Relaxed structures: In0.25Ga0.75As/GaAs0.875P0.125 on GaAs(001)

Each layer is strained to the substrate's lattice, and an alloy is one quasirandom cell.

A superlattice of the two layers (As45Ga41In7P3), relaxed in r2SCAN:
96
Lattice="7.9917 0 0 0 7.9917 0 0 0 34.3858" pbc="T T T"
Ga 4.06 0.004 0.718
In 7.931 0.013 0.702
Ga 4.037 3.992 0.737
Ga 7.944 3.986 0.709
As 1.986 3.991 2.039
As 2.091 0.003 2.102
As 5.997 3.981 2.229
As 5.908 0.012 2.315
In 2.007 2.014 3.694
Ga 5.976 2.015 3.723
In 2.007 5.976 3.686
Ga 5.981 5.975 3.673
As 4.077 2.007 5.243
As 7.904 1.996 5.222
As 4.102 5.981 5.2
As 7.884 5.993 5.184
Ga 4.043 4.012 6.615
Ga 7.939 4.011 6.615
Ga 4.046 7.972 6.616
Ga 7.94 7.973 6.616
As 2.007 4.081 7.944
As 1.999 7.902 7.963
As 5.993 0 8.097
As 5.978 3.996 8.079
In 2.022 2.007 9.491
Ga 5.978 2.009 9.495
Ga 2.02 5.978 9.469
Ga 5.983 5.983 9.488
As 7.988 5.913 10.855
As 4.015 5.999 10.939
As 4.106 1.99 11.036
As 7.888 2.083 10.952
Ga 4.049 4.018 12.394
Ga 7.932 4.023 12.388
Ga 4.057 7.968 12.42
In 7.943 7.966 12.425
As 1.992 4.001 13.692
As 2.102 7.989 13.825
As 5.989 4.026 13.913
As 5.903 7.972 14.02
In 2.014 2.044 15.375
Ga 5.971 2.027 15.368
In 2.013 5.95 15.384
Ga 5.969 5.973 15.415
As 4.093 2.034 16.913
As 7.89 2.014 16.872
As 4.082 5.961 16.936
As 7.897 5.979 16.892
Ga 4.033 0.007 18.279
Ga 7.949 0.006 18.266
Ga 7.908 3.992 18.317
Ga 4.073 3.991 18.363
As 1.991 0.007 19.641
As 5.996 0.004 19.722
As 1.984 3.99 19.66
P 6.003 3.992 19.736
Ga 1.988 1.997 21.074
Ga 6.001 2.042 21.088
Ga 1.993 5.996 21.058
Ga 5.997 5.951 21.076
As 0.003 2.003 22.504
As 3.99 2.005 22.476
As 0.004 5.99 22.478
As 3.99 5.988 22.47
Ga 3.996 0 23.875
Ga 0.006 4.008 23.904
Ga 3.989 3.997 23.887
Ga 7.991 7.98 23.895
As 2.005 4.005 25.305
As 5.985 4.006 25.295
As 2.005 7.983 25.299
As 5.986 7.983 25.29
Ga 1.999 2.001 26.694
Ga 5.994 1.995 26.682
Ga 2.043 5.99 26.727
Ga 5.95 5.998 26.718
As 4 1.994 28.084
As 7.988 2.003 28.097
P 4.001 5.995 28.078
As 7.989 5.989 28.091
Ga 4.034 4.043 29.436
Ga 3.993 7.942 29.444
Ga 7.953 4.001 29.514
Ga 0.005 7.988 29.49
As 2.032 4.007 30.848
P 5.962 4.007 30.813
As 2.013 7.98 30.892
As 5.981 7.982 30.859
Ga 5.96 2.064 32.179
Ga 5.976 5.929 32.202
Ga 2.036 2.019 32.269
Ga 2.022 5.971 32.295
As 7.96 2.098 33.568
As 7.957 5.897 33.604
As 4.038 2.009 33.688
As 4.04 5.983 33.697
